Relaxed surfaces of HfZrO (P21/c)

Miller indices refer to the conventional cell with roughly a = 5.6 Å, b = 5.2 Å, c = 6.5 Å, beta = 90.4°. A slab's termination, or an adsorbate's site, needn't be the most stable one. Unless it was free, the lattice is the bulk crystal's, which may come from another functional.

A (100) slab with Hf4O2 beyond the crystal's formula (Hf12O10Zr8), relaxed in r2SCAN:
30
Lattice="5.1541 0 0 0 6.5204 0 0 0 28.8239" pbc="T T F"
O 4.965 0.816 7.736
O 2.871 4.101 7.777
Hf 3.909 2.438 8.454
Hf 3.902 5.722 8.477
Hf 1.317 0.876 9.192
Hf 1.301 4.068 9.221
O 2.611 2.53 10.212
Zr 3.818 0.844 11.249
Zr 3.979 4.054 11.27
Zr 1.292 2.421 12.08
Zr 1.296 5.706 12.079
O 0.009 0.8 13.068
O 2.583 4.064 13.054
Hf 3.933 2.474 13.99
Hf 3.811 5.739 13.955
Hf 1.221 4.108 14.834
Hf 1.343 0.844 14.869
O 2.571 2.519 15.77
O 5.145 5.783 15.756
Zr 3.858 0.876 16.745
Zr 3.862 4.162 16.743
Zr 1.175 2.529 17.554
Zr 1.336 5.739 17.575
O 2.543 4.053 18.611
Hf 3.853 2.515 19.603
Hf 3.837 5.707 19.632
Hf 1.252 0.86 20.346
Hf 1.245 4.144 20.37
O 2.283 2.481 21.047
O 0.189 5.767 21.088

A (100) slab with Hf4 beyond the crystal's formula (Hf12O8Zr8), relaxed in r2SCAN:
28
Lattice="5.1541 0 0 0 6.5204 0 0 0 28.8239" pbc="T T F"
O 4.919 0.83 7.759
O 2.812 4.09 7.759
Hf 3.864 2.456 8.442
Hf 3.867 5.716 8.442
Hf 1.305 0.832 9.208
Hf 1.272 4.092 9.208
Zr 3.785 0.814 11.253
Zr 3.947 4.074 11.253
Zr 1.291 2.431 12.088
Zr 1.286 5.692 12.088
O 0 0.798 13.065
O 2.577 4.059 13.065
Hf 3.93 2.476 13.97
Hf 3.801 5.736 13.97
Hf 1.353 0.847 14.854
Hf 1.224 4.107 14.854
O 2.577 2.524 15.759
O 0 5.785 15.759
Zr 3.868 0.891 16.736
Zr 3.863 4.152 16.736
Zr 1.208 2.509 17.571
Zr 1.369 5.769 17.571
Hf 3.882 2.491 19.616
Hf 3.849 5.751 19.616
Hf 1.287 0.867 20.382
Hf 1.29 4.127 20.382
O 2.342 2.493 21.065
O 0.235 5.753 21.065

A (100) slab with Hf8O6 beyond the crystal's formula (Hf24O22Zr16), relaxed in r2SCAN:
62
Lattice="6.5204 0 0 0 10.3082 0 0 0 28.8239" pbc="T T F"
O 0.852 5.368 7.747
O 4.119 7.468 7.739
O 0.804 0.214 7.759
O 4.085 2.312 7.793
Hf 2.446 1.258 8.464
Hf 5.733 1.302 8.485
Hf 2.461 6.418 8.459
Hf 5.723 6.424 8.452
Hf 0.873 3.849 9.239
Hf 0.881 9.001 9.201
Hf 4.061 9.013 9.212
Hf 4.137 3.865 9.252
O 2.527 2.566 10.199
O 5.79 5.149 10.219
O 2.534 7.709 10.236
Zr 4.094 6.356 11.235
Zr 0.839 6.488 11.214
Zr 4.066 1.2 11.271
Zr 0.849 1.355 11.267
Zr 5.728 3.844 12.077
Zr 2.469 3.875 12.082
Zr 2.435 9.037 12.074
Zr 5.723 9.002 12.078
O 4.05 7.725 13.043
O 4.08 2.576 13.074
O 0.804 5.15 13.066
O 0.802 10.303 13.065
Hf 2.476 1.23 13.994
Hf 5.738 1.335 13.966
Hf 2.466 6.382 13.975
Hf 5.731 6.502 13.968
Hf 4.116 3.926 14.849
Hf 4.107 9.079 14.83
Hf 0.852 3.806 14.856
Hf 0.844 8.973 14.858
O 2.502 7.732 15.75
O 5.781 0.005 15.759
O 2.533 2.583 15.781
O 5.778 5.158 15.757
Zr 0.86 1.306 16.746
Zr 4.148 1.271 16.749
Zr 4.114 6.433 16.742
Zr 0.855 6.464 16.746
Zr 5.743 3.82 17.61
Zr 2.489 3.952 17.589
Zr 5.734 8.954 17.557
Zr 2.517 9.109 17.552
O 4.049 2.6 18.588
O 0.793 5.159 18.605
O 4.056 7.742 18.625
Hf 2.522 1.296 19.612
Hf 5.701 1.307 19.622
Hf 2.445 6.443 19.572
Hf 5.71 6.459 19.584
Hf 0.85 9.006 20.339
Hf 0.859 3.884 20.372
Hf 4.122 3.891 20.365
Hf 4.137 9.051 20.36
O 2.497 7.997 21.031
O 2.463 2.84 21.085
O 5.731 4.941 21.077
O 5.779 10.095 21.065

A (100) slab with Zr8O6 beyond the crystal's formula (Hf16O22Zr24), relaxed in r2SCAN:
62
Lattice="6.5204 0 0 0 10.3082 0 0 0 28.9661" pbc="T T F"
O 5.655 0.204 7.801
O 2.395 2.33 7.784
O 5.702 5.352 7.804
O 2.435 7.488 7.832
Zr 0.785 1.28 8.505
Zr 4.042 1.27 8.517
Zr 4.063 6.417 8.512
Zr 0.785 6.456 8.507
Zr 5.614 3.838 9.3
Zr 2.432 3.874 9.311
Zr 2.359 9.029 9.349
Zr 5.632 8.997 9.333
O 3.993 7.702 10.333
O 0.731 0.014 10.359
O 3.989 2.538 10.38
Hf 2.439 1.195 11.297
Hf 5.696 1.348 11.282
Hf 2.472 6.346 11.333
Hf 5.694 6.516 11.335
Hf 4.09 3.908 12.148
Hf 4.057 9.056 12.146
Hf 0.801 3.828 12.15
Hf 0.799 8.978 12.151
O 2.497 2.589 13.037
O 5.738 5.132 13.069
O 2.464 7.749 13.065
O 5.743 10.288 13.059
Zr 0.846 1.314 14.025
Zr 4.108 1.263 14.029
Zr 4.098 6.42 14.046
Zr 0.838 6.455 14.021
Zr 2.453 3.888 14.92
Zr 5.714 3.853 14.946
Zr 2.443 9.045 14.937
Zr 5.706 8.995 14.941
O 0.809 0.02 15.908
O 4.088 2.559 15.901
O 0.814 5.176 15.897
O 4.055 7.719 15.929
Hf 2.495 1.252 16.82
Hf 5.753 1.33 16.815
Hf 2.462 6.4 16.818
Hf 5.751 6.48 16.816
Hf 0.858 3.792 17.632
Hf 4.08 3.962 17.633
Hf 0.855 8.961 17.684
Hf 4.113 9.114 17.669
O 2.559 2.606 18.633
O 2.563 7.77 18.586
O 5.821 10.294 18.608
Zr 0.92 1.311 19.633
Zr 4.192 1.279 19.617
Zr 4.12 6.434 19.656
Zr 0.938 6.47 19.666
Zr 2.51 9.038 20.45
Zr 2.489 3.892 20.454
Zr 5.767 3.852 20.459
Zr 5.767 9.028 20.461
O 4.117 2.82 21.134
O 0.85 4.956 21.162
O 4.156 7.978 21.182
O 0.897 10.104 21.165

A (100) slab with Zr8O6 beyond the crystal's formula (Hf16O22Zr24), relaxed in r2SCAN:
62
Lattice="5.1541 0 0 0 13.0409 0 0 0 28.9661" pbc="T T F"
O 2.84 2.409 7.808
O 4.938 5.694 7.801
O 2.817 8.951 7.803
O 4.968 12.193 7.811
Zr 3.883 0.786 8.51
Zr 3.88 4.064 8.503
Zr 3.856 7.319 8.516
Zr 3.894 10.572 8.528
Zr 1.277 2.426 9.31
Zr 1.314 5.64 9.332
Zr 1.291 8.902 9.348
Zr 1.322 12.144 9.3
O 2.615 3.98 10.353
O 5.146 7.258 10.36
O 2.612 10.529 10.366
Hf 3.976 2.472 11.33
Hf 3.801 5.704 11.296
Hf 3.951 8.965 11.298
Hf 3.798 12.223 11.327
Hf 1.354 7.332 12.143
Hf 1.236 10.6 12.14
Hf 1.292 0.806 12.154
Hf 1.27 4.081 12.153
O 2.56 2.47 13.047
O 0.039 5.752 13.051
O 2.564 9.014 13.052
O 0.006 12.251 13.081
Zr 3.831 0.833 14.022
Zr 3.901 4.102 14.037
Zr 3.854 7.369 14.026
Zr 3.882 10.622 14.04
Zr 1.253 2.449 14.929
Zr 1.324 5.718 14.944
Zr 1.272 8.971 14.926
Zr 1.3 12.224 14.94
O 5.115 0.8 15.915
O 2.594 4.081 15.919
O 5.148 7.341 15.885
O 2.59 10.578 15.914
Hf 3.884 2.471 16.813
Hf 3.862 5.746 16.812
Hf 3.918 8.993 16.826
Hf 3.8 12.26 16.823
Hf 1.178 4.08 17.636
Hf 1.356 7.37 17.639
Hf 1.353 0.848 17.67
Hf 1.203 10.627 17.668
O 2.539 2.572 18.613
O 2.542 9.064 18.6
O 0.009 12.335 18.607
Zr 3.84 0.912 19.634
Zr 3.863 10.69 19.618
Zr 3.877 4.126 19.656
Zr 3.832 7.448 19.666
Zr 1.26 9.021 20.438
Zr 1.274 2.488 20.464
Zr 1.271 5.766 20.456
Zr 1.299 12.274 20.45
O 0.217 0.858 21.165
O 2.314 4.143 21.158
O 0.187 7.4 21.155
O 2.337 10.641 21.163

A (100) slab with Zr4O4 beyond the crystal's formula (Hf8O12Zr12), relaxed in r2SCAN:
32
Lattice="5.1541 0 0 0 6.5204 0 0 0 28.9661" pbc="T T F"
O 2.805 2.407 7.809
O 4.926 5.667 7.809
Zr 3.851 0.78 8.518
Zr 3.88 4.041 8.518
Zr 1.279 2.363 9.343
Zr 1.298 5.623 9.343
O 5.136 0.726 10.362
O 2.595 3.986 10.362
Hf 3.942 2.435 11.3
Hf 3.789 5.695 11.3
Hf 1.342 0.792 12.144
Hf 1.235 4.052 12.144
O 2.561 2.482 13.057
O 0.016 5.743 13.057
Zr 3.844 0.846 14.036
Zr 3.887 4.106 14.036
Zr 1.267 2.446 14.931
Zr 1.31 5.706 14.931
O 5.138 0.809 15.909
O 2.593 4.069 15.909
Hf 3.919 2.5 16.822
Hf 3.812 5.76 16.822
Hf 1.365 0.857 17.666
Hf 1.212 4.117 17.666
O 2.559 2.566 18.604
O 0.018 5.826 18.604
Zr 3.856 0.929 19.623
Zr 3.875 4.189 19.623
Zr 1.274 2.511 20.448
Zr 1.303 5.771 20.448
O 0.228 0.885 21.158
O 2.349 4.145 21.158

A (100) slab with Zr8O4 beyond the crystal's formula (Hf16O20Zr24), relaxed in r2SCAN:
60
Lattice="6.5204 0 0 0 10.3082 0 0 0 28.9661" pbc="T T F"
O 2.406 2.356 7.73
O 5.702 5.378 7.781
O 2.444 7.502 7.806
Zr 0.825 1.341 8.542
Zr 3.987 1.287 8.528
Zr 4.073 6.442 8.491
Zr 0.802 6.461 8.478
Zr 2.45 3.89 9.298
Zr 5.613 3.874 9.292
Zr 2.345 9.056 9.288
Zr 5.663 8.993 9.487
O 3.99 7.7 10.325
O 0.762 0.005 10.353
O 4.018 2.535 10.373
Hf 5.693 1.316 11.244
Hf 2.442 1.205 11.278
Hf 2.474 6.356 11.314
Hf 5.695 6.504 11.322
Hf 0.797 3.829 12.138
Hf 4.093 3.905 12.145
Hf 0.814 8.986 12.172
Hf 4.058 9.061 12.157
O 2.495 2.585 13.029
O 5.737 5.131 13.07
O 2.463 7.748 13.063
O 5.744 10.294 13.077
Zr 0.846 1.313 14.012
Zr 4.109 1.27 14.021
Zr 4.098 6.424 14.045
Zr 0.838 6.452 14.016
Zr 2.453 3.885 14.921
Zr 5.714 3.857 14.95
Zr 2.443 9.039 14.945
Zr 5.705 8.995 14.954
O 0.807 0.014 15.889
O 4.089 2.561 15.903
O 0.814 5.177 15.896
O 4.057 7.724 15.937
Hf 2.494 1.247 16.809
Hf 5.737 1.322 16.794
Hf 2.459 6.404 16.821
Hf 5.755 6.48 16.828
Hf 0.857 3.804 17.644
Hf 4.077 3.952 17.652
Hf 0.858 8.992 17.722
Hf 4.11 9.103 17.688
O 2.562 2.608 18.641
O 2.534 7.773 18.593
O 5.79 10.303 18.613
Zr 0.889 1.315 19.479
Zr 4.207 1.252 19.678
Zr 0.938 6.434 19.674
Zr 4.102 6.418 19.668
Zr 2.565 9.021 20.438
Zr 5.727 8.967 20.424
Zr 5.75 3.848 20.488
Zr 2.479 3.866 20.475
O 4.108 2.807 21.16
O 0.849 4.93 21.185
O 4.145 7.952 21.236

A (100) slab with Zr4 beyond the crystal's formula (Hf8O8Zr12), relaxed in r2SCAN:
28
Lattice="5.1541 0 0 0 6.5204 0 0 0 28.9661" pbc="T T F"
O 4.918 5.701 7.744
Zr 3.84 0.754 8.493
Zr 3.893 4.1 8.519
Zr 1.311 5.599 9.23
Zr 1.268 2.401 9.438
O 2.592 4.033 10.341
Hf 3.927 2.474 11.279
Hf 3.83 5.712 11.284
Hf 1.306 0.83 12.158
Hf 1.27 4.114 12.154
O 2.565 2.481 13.06
O 0.018 5.74 13.075
Zr 3.843 0.837 14.007
Zr 3.891 4.095 14.023
Zr 1.263 2.457 14.943
Zr 1.312 5.715 14.96
O 5.136 0.812 15.892
O 2.589 4.07 15.906
Hf 3.884 2.438 16.812
Hf 3.848 5.722 16.808
Hf 1.324 0.84 17.682
Hf 1.227 4.077 17.688
O 2.562 2.519 18.625
Zr 3.886 4.151 19.528
Zr 3.843 0.953 19.737
Zr 1.261 2.451 20.447
Zr 1.314 5.798 20.473
O 0.236 0.851 21.223

A (100) slab with Hf4O4 beyond the crystal's formula (Hf12O12Zr8), relaxed in r2SCAN:
32
Lattice="5.1541 0 0 0 6.5204 0 0 0 28.8239" pbc="T T F"
O 4.913 0.829 7.76
O 2.818 4.089 7.76
Hf 3.884 2.457 8.465
Hf 3.847 5.717 8.465
Hf 1.295 0.859 9.244
Hf 1.282 4.119 9.244
O 2.577 2.524 10.213
O 0 5.784 10.213
Zr 3.809 0.836 11.234
Zr 3.922 4.096 11.234
Zr 1.266 2.472 12.073
Zr 1.312 5.732 12.073
O 0.003 0.809 13.062
O 2.574 4.069 13.062
Hf 3.918 2.47 13.98
Hf 3.813 5.731 13.98
Hf 1.341 0.852 14.844
Hf 1.236 4.112 14.844
O 2.58 2.514 15.762
O 5.152 5.774 15.762
Zr 3.843 0.851 16.751
Zr 3.889 4.111 16.751
Zr 1.232 2.487 17.59
Zr 1.345 5.747 17.59
O 0 0.799 18.611
O 2.577 4.059 18.611
Hf 3.872 2.464 19.58
Hf 3.859 5.724 19.58
Hf 1.307 0.866 20.359
Hf 1.27 4.126 20.359
O 2.336 2.494 21.064
O 0.241 5.754 21.064

A (100) slab with Hf2Zr10 beyond the crystal's formula (Hf16O14Zr24), relaxed in r2SCAN:
54
Lattice="8.3115 0 0 1.9192 8.0869 0 0 0 28.9661" pbc="T T F"
O 9.398 7.811 7.687
Zr 8.078 1.5 8.507
Zr 2.472 3.509 8.527
Zr 4.882 5.482 8.498
Zr 7.56 7.603 8.528
Zr 2.063 6.52 9.169
Zr 2.657 0.425 9.422
Zr 5.245 2.498 9.457
Zr 7.836 4.563 9.455
O 4.751 0.456 10.346
O 5.713 4.554 10.339
Hf 6.24 6.533 11.239
Hf 6.835 0.536 11.288
Hf 1.179 2.52 11.267
Hf 3.65 4.641 11.265
Hf 3.997 1.553 12.171
Hf 6.59 3.526 12.166
Hf 9.085 5.564 12.161
Hf 3.38 7.572 12.165
O 9.631 7.59 13.047
O 4.501 3.555 13.061
O 8.638 3.558 13.095
O 5.463 7.626 13.055
Zr 8.168 1.54 14.017
Zr 2.42 3.54 14.007
Zr 4.965 5.596 14.02
Zr 7.554 7.582 14.005
Zr 5.284 2.522 14.949
Zr 2.094 6.553 14.946
Zr 2.719 0.522 14.959
Zr 7.817 4.568 14.961
O 0.639 0.508 15.905
O 4.813 0.505 15.872
O 1.596 4.524 15.911
O 5.74 4.56 15.919
Hf 6.862 0.537 16.8
Hf 1.143 2.51 16.795
Hf 3.679 4.578 16.801
Hf 6.285 6.585 16.805
Hf 3.961 1.543 17.699
Hf 6.616 3.527 17.678
Hf 9.131 5.617 17.727
Hf 3.409 7.508 17.701
O 8.7 3.607 18.62
O 9.658 7.595 18.627
Zr 8.207 1.565 19.509
Zr 2.483 3.638 19.544
Zr 7.535 7.586 19.511
Zr 4.996 5.63 19.797
Zr 2.668 0.554 20.439
Zr 7.811 4.546 20.438
Zr 5.374 2.563 20.459
Zr 2.177 6.668 20.469
O 5.973 4.339 21.279
